Relaxed structures from a DFT study of randomly placed C atoms on N sites in Ta2N (P-3m1); 3.0 per 100 lattice sites, or 9% of the N sites

They can include metastable forms, forms that only their symmetry keeps from distorting, and reference structures, such as a clean host or a free molecule. Many lattices were held, and may come from another functional. Learned potentials proposed many of the starting structures, and made any amorphous part.

A periodic cell (6 C, 60 N and 132 Ta atoms), relaxed in PBEsol with the lattice free:
198
Lattice="6.1693 -5.3307 9.6325 9.2479 10.6799 0.0135 -7.7073 8.0233 9.647" pbc="T T T"
Ta 0.004 1.778 1.217
Ta 4.624 4.445 1.231
Ta 6.162 7.109 1.226
Ta 7.708 9.782 1.225
Ta 1.557 0.899 3.595
Ta 4.636 0.898 3.599
Ta 0.01 3.573 3.596
Ta 3.095 3.572 3.601
Ta 6.173 3.565 3.601
Ta 1.544 6.243 3.605
Ta 4.627 6.236 3.603
Ta 7.716 6.227 3.599
Ta 3.076 8.908 3.611
Ta 6.168 8.899 3.603
Ta 9.262 8.898 3.606
Ta 4.616 11.584 3.606
Ta 7.712 11.577 3.606
N 3.084 0.001 4.822
C -1.541 2.68 4.823
N 1.536 2.67 4.823
N 4.629 2.674 4.823
N -0.005 5.342 4.826
N 3.084 5.344 4.826
N 6.172 5.348 4.826
N 9.249 5.347 4.827
N 1.538 8.018 4.828
N 4.63 8.02 4.829
C 7.709 8.012 4.831
N 10.79 8.015 4.831
N 3.085 10.693 4.831
C 6.163 10.686 4.834
C 9.255 10.683 4.835
C 4.619 13.361 4.836
Ta 1.552 -0.895 6.049
Ta 4.634 -0.893 6.044
Ta 3.089 1.778 6.045
Ta 6.169 1.777 6.046
Ta 4.623 4.446 6.046
Ta 7.708 4.447 6.05
Ta 1.54 4.453 6.048
Ta -0.006 7.126 6.049
Ta 3.073 7.117 6.048
Ta 12.34 7.116 6.049
Ta 0.005 1.786 6.053
Ta -1.548 4.463 6.053
Ta 6.159 7.117 6.054
Ta 9.249 7.119 6.054
Ta 1.529 9.792 6.052
Ta 4.612 9.791 6.058
Ta 7.708 9.792 6.065
Ta 3.07 12.466 6.058
Ta 6.16 12.469 6.068
Ta 4.613 15.142 6.065
Ta 3.095 -1.77 8.416
Ta 6.177 -1.761 8.414
Ta 1.551 0.903 8.423
Ta 4.63 0.907 8.416
Ta 7.713 0.908 8.417
Ta -3.078 3.58 8.429
Ta 0.005 3.581 8.425
Ta 3.084 3.574 8.417
Ta 6.169 3.576 8.417
Ta 9.253 3.574 8.417
Ta 12.34 3.568 8.416
Ta 1.542 6.246 8.421
Ta 4.619 6.242 8.425
Ta 7.705 6.243 8.426
Ta 10.796 6.239 8.42
Ta 13.885 6.241 8.422
Ta -4.617 6.251 8.426
Ta -1.536 6.254 8.424
Ta -3.077 8.921 8.424
Ta 0.002 8.916 8.424
Ta 3.078 8.913 8.427
Ta 6.162 8.913 8.436
Ta 9.253 8.912 8.436
Ta -1.539 11.588 8.426
Ta 1.539 11.583 8.43
Ta 4.621 11.584 8.438
Ta 7.711 11.585 8.447
Ta 0.007 14.251 8.429
Ta 3.089 14.256 8.434
N 4.631 -2.663 9.633
N 7.717 -2.657 9.634
N 3.088 0.012 9.638
N 6.171 0.013 9.638
N 9.257 0.014 9.638
N -1.541 2.687 9.646
N 1.543 2.682 9.643
N 4.625 2.682 9.641
N 7.709 2.683 9.642
N 10.794 2.682 9.64
N 3.081 5.348 9.645
N 6.164 5.35 9.645
C 12.336 5.347 9.641
N -3.08 5.357 9.649
N -0.001 5.354 9.646
N 9.252 5.35 9.645
N -7.705 8.022 9.644
N -4.619 8.027 9.648
N -1.541 8.024 9.649
N 1.539 8.019 9.649
N 4.617 8.019 9.649
N 7.702 8.021 9.649
N 10.795 8.016 9.647
N -3.079 10.696 9.65
N -0.001 10.687 9.65
N 3.077 10.689 9.652
N 6.157 10.694 9.656
N 9.249 10.693 9.655
N -1.541 13.359 9.651
N 1.54 13.358 9.653
N 4.622 13.363 9.658
N -0.001 16.032 9.652
N 3.087 16.032 9.657
Ta 4.631 -0.876 10.855
Ta 7.716 -0.881 10.857
Ta -0.004 1.792 10.866
Ta 3.082 1.788 10.866
Ta 6.167 1.788 10.865
Ta 9.247 1.784 10.865
Ta -1.545 4.459 10.871
Ta 1.539 4.456 10.867
Ta 4.62 4.454 10.868
Ta 7.7 4.457 10.868
Ta 10.786 4.455 10.861
Ta -6.159 7.13 10.864
Ta -3.082 7.128 10.874
Ta -0.002 7.125 10.872
Ta 3.079 7.123 10.873
Ta 6.159 7.125 10.87
Ta 9.24 7.132 10.865
Ta 12.33 7.13 10.861
Ta -4.619 9.803 10.87
Ta -1.543 9.794 10.874
Ta 1.537 9.792 10.876
Ta 4.615 9.796 10.874
Ta 7.695 9.802 10.869
Ta 10.783 9.806 10.867
Ta -0.005 12.46 10.872
Ta 3.077 12.466 10.877
Ta 6.158 12.47 10.878
Ta 1.54 15.131 10.873
Ta 4.62 15.138 10.884
Ta 3.085 -1.753 13.23
Ta 1.545 0.916 13.233
Ta 4.631 0.916 13.236
Ta 0.007 3.583 13.237
Ta 3.086 3.585 13.237
Ta 6.166 3.583 13.238
Ta -4.609 6.249 13.242
Ta -1.533 6.252 13.242
Ta 1.545 6.255 13.24
Ta 4.625 6.254 13.241
Ta 7.704 6.254 13.238
Ta 0.006 8.923 13.244
Ta 3.086 8.922 13.244
Ta 6.163 8.924 13.241
Ta 9.242 8.927 13.238
Ta 1.55 11.587 13.247
Ta 4.63 11.591 13.245
Ta 7.709 11.594 13.246
Ta 3.095 14.253 13.251
Ta 6.175 14.261 13.251
N 3.084 0.013 14.457
N -1.536 2.687 14.459
N 1.543 2.69 14.46
N 4.623 2.69 14.461
N -3.075 5.355 14.465
N 0.006 5.359 14.464
N 3.084 5.358 14.462
N 6.165 5.359 14.463
N -1.536 8.027 14.468
N 1.544 8.028 14.467
N 4.625 8.027 14.466
N 7.71 8.03 14.465
N 0.004 10.695 14.471
N 3.084 10.696 14.47
N 6.165 10.697 14.469
N 9.25 10.696 14.47
N 4.63 13.365 14.474
Ta -0.004 1.797 15.686
Ta 3.079 1.801 15.683
Ta -1.534 4.464 15.684
Ta 1.543 4.463 15.688
Ta 4.621 4.463 15.687
Ta 0.004 7.132 15.691
Ta 3.081 7.13 15.69
Ta 6.159 7.133 15.689
Ta 1.541 9.8 15.695
Ta 4.622 9.799 15.691
Ta 7.701 9.805 15.695
Ta 3.083 12.47 15.692
Ta 6.166 12.472 15.695
Ta 0.013 3.589 18.058
Ta 1.55 6.261 18.06
Ta 3.089 8.925 18.063
Ta 7.719 11.594 18.066

A periodic cell (6 C, 60 N and 132 Ta atoms), relaxed in PBEsol with the lattice free:
198
Lattice="10.7823 7.9932 -0.0054 -4.6353 8.007 9.6569 7.7064 -8.005 9.6442" pbc="T T T"
Ta 3.085 1.767 1.226
Ta 4.627 4.438 1.228
Ta 7.706 4.437 1.225
Ta 9.246 7.103 1.224
Ta 3.077 -1.777 3.594
Ta 1.532 0.886 3.598
Ta 4.618 0.885 3.598
Ta 7.703 0.883 3.597
Ta -0.01 3.55 3.602
Ta 3.078 3.55 3.603
Ta 9.235 3.55 3.59
Ta 6.158 3.552 3.6
Ta 4.616 6.22 3.6
Ta 7.695 6.216 3.595
Ta 10.775 6.217 3.592
Ta 9.233 8.881 3.593
N 4.621 -2.67 4.819
N 3.077 0 4.824
N 6.162 -0.005 4.821
N 9.246 -0.003 4.819
N 1.538 2.664 4.825
N 4.619 2.664 4.824
N 7.706 2.662 4.822
N 10.787 2.664 4.819
N -0.005 5.336 4.825
N 3.074 5.336 4.826
N 6.158 5.331 4.824
N 9.242 5.326 4.82
N 12.326 5.325 4.819
N 4.612 8.001 4.827
N 7.696 7.994 4.825
N 10.78 7.992 4.819
N 9.235 10.66 4.822
Ta 6.165 -3.559 6.046
Ta 4.624 -0.886 6.046
Ta 7.706 -0.894 6.042
Ta 6.166 1.773 6.046
Ta 9.245 1.773 6.047
Ta 12.328 1.775 6.049
Ta 4.62 4.439 6.047
Ta 7.705 4.44 6.046
Ta 10.789 4.441 6.047
Ta 13.87 4.441 6.048
Ta 9.244 7.104 6.048
Ta 12.324 7.106 6.048
Ta 0.001 1.777 6.052
Ta 3.081 1.775 6.053
Ta -1.546 4.441 6.055
Ta 1.538 4.441 6.052
Ta -0.009 7.104 6.052
Ta 3.076 7.109 6.054
Ta 6.166 7.103 6.053
Ta 4.618 9.774 6.055
Ta 7.703 9.772 6.051
Ta 7.697 -4.452 8.413
Ta 3.071 -1.769 8.426
Ta 6.154 -1.779 8.418
Ta 9.24 -1.784 8.417
Ta 12.327 -1.784 8.415
Ta 1.529 0.893 8.424
Ta 4.611 0.895 8.419
Ta 7.694 0.888 8.418
Ta 10.778 0.885 8.423
Ta 13.863 0.883 8.421
Ta 16.948 0.874 8.417
Ta 15.401 3.549 8.42
Ta -0.014 3.558 8.422
Ta 3.067 3.557 8.421
Ta 6.153 3.557 8.418
Ta 9.236 3.554 8.418
Ta 12.319 3.553 8.422
Ta -1.561 6.217 8.43
Ta 1.528 6.222 8.426
Ta 4.611 6.225 8.427
Ta 7.694 6.221 8.419
Ta 10.776 6.222 8.419
Ta -0.019 8.887 8.43
Ta 3.068 8.89 8.431
Ta 6.154 8.885 8.427
Ta 9.232 8.886 8.419
Ta 7.685 11.549 8.42
Ta 4.609 11.555 8.427
Ta 6.144 14.218 8.422
N 6.17 -5.333 9.646
N 9.247 -5.341 9.641
N 4.626 -2.662 9.648
C 7.701 -2.673 9.644
N 10.783 -2.68 9.642
N 13.865 -2.679 9.642
N 6.16 0.002 9.647
N 9.236 -0.007 9.643
N 12.325 -0.008 9.644
N 15.409 -0.008 9.643
N 1.533 2.671 9.649
N 4.619 2.67 9.648
C 7.696 2.667 9.646
N 10.777 2.662 9.644
N 13.864 2.663 9.644
N 3.072 5.337 9.649
N 6.159 5.33 9.648
N 9.234 5.326 9.647
N 12.322 5.332 9.645
N 7.697 7.996 9.649
N 10.775 7.996 9.647
N 9.234 10.663 9.646
N 7.689 13.328 9.648
N 3.077 0.006 9.65
N -0.01 5.335 9.652
N -1.552 8.004 9.656
N 1.527 8.004 9.654
N 4.615 8 9.653
C -0.013 10.668 9.655
N 3.066 10.668 9.656
N 6.15 10.664 9.651
N 4.606 13.333 9.653
N 6.148 15.996 9.652
Ta 7.706 -6.232 10.872
Ta 6.167 -3.56 10.875
Ta 9.247 -3.57 10.868
Ta 4.621 -0.888 10.877
Ta 7.703 -0.893 10.87
Ta 10.787 -0.901 10.864
Ta 13.871 -0.896 10.869
Ta 3.074 1.781 10.878
Ta 6.154 1.782 10.874
Ta 9.244 1.776 10.867
Ta 12.332 1.772 10.864
Ta 15.41 1.767 10.867
Ta -1.546 4.446 10.879
Ta 1.538 4.448 10.875
Ta 4.616 4.448 10.879
Ta 7.696 4.445 10.876
Ta 10.784 4.441 10.871
Ta 13.868 4.443 10.866
Ta -3.092 7.109 10.881
Ta -0.008 7.109 10.882
Ta 3.078 7.111 10.879
Ta 6.156 7.113 10.879
Ta 9.241 7.107 10.873
Ta 12.322 7.109 10.874
Ta 1.532 9.776 10.883
Ta 4.618 9.778 10.88
Ta 7.698 9.774 10.873
Ta 10.781 9.774 10.872
Ta 6.151 12.442 10.874
Ta 6.152 -1.78 13.246
Ta 9.237 -1.787 13.242
Ta 1.526 0.893 13.249
Ta 10.78 0.881 13.243
Ta 13.864 0.879 13.239
Ta 12.318 3.55 13.24
Ta 15.397 3.543 13.243
Ta -0.014 3.563 13.248
Ta 3.068 3.559 13.249
Ta 9.233 3.556 13.247
Ta 1.525 6.231 13.248
Ta 4.607 6.227 13.249
Ta 10.773 6.22 13.244
Ta 13.854 6.216 13.244
Ta 6.147 8.894 13.247
Ta 9.228 8.891 13.245
Ta 7.685 11.558 13.247
Ta 4.606 0.887 13.251
Ta 7.693 0.89 13.25
Ta 6.143 3.561 13.252
Ta 7.686 6.228 13.254
N 4.618 -2.671 14.473
N 3.073 -0.001 14.475
N 6.159 -0.003 14.472
C 9.239 -0.006 14.472
N 1.524 2.671 14.476
N 4.61 2.667 14.473
N 7.7 2.664 14.474
C 10.779 2.662 14.472
N 13.856 2.656 14.47
N 3.065 5.337 14.474
N 6.152 5.338 14.475
N 9.238 5.331 14.473
N 12.313 5.323 14.47
N 7.696 8.009 14.477
N 10.77 8.004 14.473
C 9.232 10.669 14.475
Ta 4.617 -0.894 15.7
Ta 3.077 1.778 15.697
Ta 6.154 1.775 15.697
Ta 9.24 1.773 15.7
Ta 4.611 4.447 15.693
Ta 7.696 4.447 15.698
Ta 10.783 4.446 15.697
Ta 13.864 4.435 15.696
Ta 6.153 7.113 15.699
Ta 9.236 7.114 15.703
Ta 12.322 7.108 15.696
Ta 10.775 9.776 15.704
Ta 4.61 0.882 18.07
Ta 6.148 3.553 18.069
Ta 9.232 3.554 18.075
Ta 10.773 6.226 18.074

A periodic cell (6 C, 60 N and 132 Ta atoms), relaxed in PBEsol with the lattice free:
198
Lattice="-6.154 5.3392 9.6394 -10.7891 -8.0007 -4.8346 3.0981 -10.6747 9.6478" pbc="T T T"
Ta -10.778 -9.78 -1.236
Ta -12.319 -7.112 -1.242
Ta -9.242 -7.111 -1.236
Ta -7.702 -4.449 -1.232
Ta -4.615 -4.448 -1.228
N -9.243 -10.671 -0.009
N -10.786 -8.001 -0.011
N -7.703 -8 -0.011
N -12.326 -5.333 -0.015
N -9.245 -5.333 -0.012
N -6.162 -5.335 -0.007
N -4.622 -2.661 -0.003
N -0.002 -0.003 0
Ta -7.713 -11.556 1.217
Ta -9.249 -8.892 1.213
Ta -6.169 -8.89 1.22
Ta -10.79 -6.221 1.212
Ta -7.708 -6.224 1.214
Ta -4.628 -6.222 1.221
Ta -9.248 -3.558 1.213
Ta -6.162 -3.554 1.217
Ta -3.084 -3.559 1.222
Ta -4.625 -0.886 1.225
Ta -1.544 -0.889 1.227
Ta -7.69 -15.117 3.591
Ta -9.23 -12.449 3.583
Ta -6.155 -12.448 3.596
Ta -10.771 -9.783 3.584
Ta -7.688 -9.784 3.585
Ta -4.609 -9.778 3.595
Ta -12.312 -7.112 3.581
Ta -9.232 -7.115 3.584
Ta -6.149 -7.113 3.587
Ta -3.069 -7.112 3.595
Ta -13.858 -4.441 3.578
Ta -10.773 -4.446 3.582
Ta -7.691 -4.445 3.586
Ta -4.607 -4.444 3.589
Ta -1.53 -4.449 3.596
Ta -9.234 -1.781 3.591
Ta -6.149 -1.776 3.594
Ta -3.065 -1.782 3.595
Ta -4.61 0.889 3.596
N -6.153 -16.005 4.817
N -7.694 -13.338 4.816
N -4.609 -13.339 4.818
N -12.315 -10.667 4.807
N -9.234 -10.672 4.811
N -6.155 -10.669 4.816
N -3.071 -10.675 4.819
N -10.774 -7.999 4.809
N -7.697 -7.997 4.812
N -4.614 -8.001 4.818
N -1.53 -8.002 4.82
N -12.321 -5.333 4.809
C -9.237 -5.335 4.812
N -6.158 -5.335 4.815
N -3.076 -5.335 4.82
N 0.005 -5.339 4.824
N -13.865 -2.666 4.808
N -10.777 -2.67 4.81
N -7.697 -2.668 4.815
N -4.612 -2.668 4.818
N -1.533 -2.667 4.822
N -9.242 0.007 4.816
N -6.156 -0.001 4.818
N -3.072 0 4.819
Ta -7.7 -16.892 6.04
Ta -9.24 -14.228 6.039
Ta -6.16 -14.228 6.044
Ta -10.78 -11.561 6.033
Ta -7.699 -11.56 6.041
Ta -4.618 -11.561 6.042
Ta -1.536 -11.56 6.044
Ta -12.322 -8.895 6.032
Ta -9.238 -8.893 6.033
Ta -6.16 -8.893 6.04
Ta -3.078 -8.889 6.042
Ta 0.005 -8.889 6.044
Ta -13.866 -6.222 6.038
Ta -10.78 -6.225 6.036
Ta -7.697 -6.223 6.041
Ta -4.616 -6.224 6.047
Ta -1.537 -6.225 6.049
Ta -12.328 -3.552 6.033
Ta -9.241 -3.553 6.037
Ta -6.156 -3.554 6.04
Ta -3.077 -3.557 6.047
Ta -0.001 -3.559 6.05
Ta -15.409 -3.549 6.033
Ta -13.871 -0.883 6.034
Ta -10.786 -0.884 6.038
Ta -7.697 -0.886 6.042
Ta -4.618 -0.891 6.042
Ta -6.158 1.781 6.039
Ta -3.08 1.779 6.044
Ta 1.544 -6.226 6.052
Ta -1.539 -0.889 6.05
Ta -10.762 -15.119 8.406
Ta -7.684 -15.118 8.41
Ta -9.224 -12.45 8.407
Ta -6.141 -12.453 8.411
Ta -3.061 -12.451 8.415
Ta 0.018 -12.452 8.42
Ta -12.305 -12.447 8.403
Ta -13.851 -9.778 8.401
Ta -10.767 -9.783 8.405
Ta -7.682 -9.785 8.41
Ta -4.602 -9.782 8.41
Ta -1.521 -9.779 8.418
Ta 1.559 -9.784 8.423
Ta -15.395 -7.109 8.407
Ta -12.311 -7.114 8.411
Ta -9.224 -7.112 8.412
Ta -6.141 -7.113 8.415
Ta -3.061 -7.114 8.415
Ta 0.022 -7.112 8.417
Ta -13.854 -4.441 8.407
Ta -10.773 -4.442 8.407
Ta -7.687 -4.443 8.412
Ta -4.601 -4.445 8.413
Ta -1.523 -4.447 8.417
Ta -12.314 -1.771 8.403
Ta -9.229 -1.771 8.411
Ta -6.146 -1.778 8.411
Ta -3.062 -1.781 8.416
Ta -7.684 0.892 8.414
Ta -4.604 0.888 8.413
Ta -6.151 3.56 8.409
N -10.772 -13.332 9.632
N -7.686 -13.339 9.636
N -4.602 -13.336 9.64
C -12.311 -10.666 9.633
N -9.232 -10.672 9.634
N -6.143 -10.672 9.637
C -3.065 -10.672 9.643
N 0.011 -10.673 9.645
N -13.853 -8.005 9.632
N -10.773 -8.001 9.634
N -7.69 -8 9.636
N -4.602 -8.007 9.64
N -1.527 -8.007 9.644
N 1.553 -8.006 9.648
N -12.313 -5.33 9.633
C -9.234 -5.331 9.636
N -6.151 -5.334 9.639
N -3.067 -5.335 9.641
N 0.014 -5.338 9.644
N -10.774 -2.666 9.634
N -7.693 -2.667 9.638
N -4.61 -2.667 9.639
N -9.234 0.005 9.637
N -6.15 0.004 9.639
N -3.071 0.005 9.643
N -7.688 2.673 9.638
C -4.611 2.67 9.64
Ta -9.232 -14.228 10.854
Ta -10.773 -11.558 10.864
Ta -7.692 -11.564 10.86
Ta -4.61 -11.562 10.869
Ta -12.319 -8.89 10.862
Ta -9.235 -8.891 10.859
Ta -6.15 -8.894 10.861
Ta -3.071 -8.893 10.872
Ta 0.01 -8.896 10.873
Ta -10.781 -6.216 10.859
Ta -7.693 -6.222 10.86
Ta -4.607 -6.22 10.864
Ta -1.529 -6.227 10.868
Ta -9.238 -3.552 10.864
Ta -6.154 -3.555 10.867
Ta -3.073 -3.556 10.865
Ta -7.699 -0.886 10.864
Ta -4.618 -0.888 10.864
Ta -6.158 1.782 10.868
Ta -12.302 -12.446 13.231
Ta -9.218 -12.449 13.235
Ta -10.762 -9.778 13.232
Ta -7.677 -9.783 13.231
Ta -4.595 -9.784 13.241
Ta -9.223 -7.112 13.232
Ta -6.135 -7.116 13.237
Ta -3.052 -7.116 13.243
Ta -7.68 -4.445 13.236
Ta -4.597 -4.443 13.235
Ta -6.146 -1.776 13.233
N -9.221 -10.668 14.458
C -7.683 -8.003 14.459
N -4.605 -8.002 14.464
N -1.518 -8.004 14.466
N -6.145 -5.336 14.461
N -3.061 -5.329 14.463
N -4.6 -2.665 14.462
Ta -9.229 -8.893 15.683
Ta -6.145 -8.892 15.692
Ta -4.612 -6.224 15.687
Ta -1.526 -6.224 15.688
Ta -3.067 -3.557 15.693
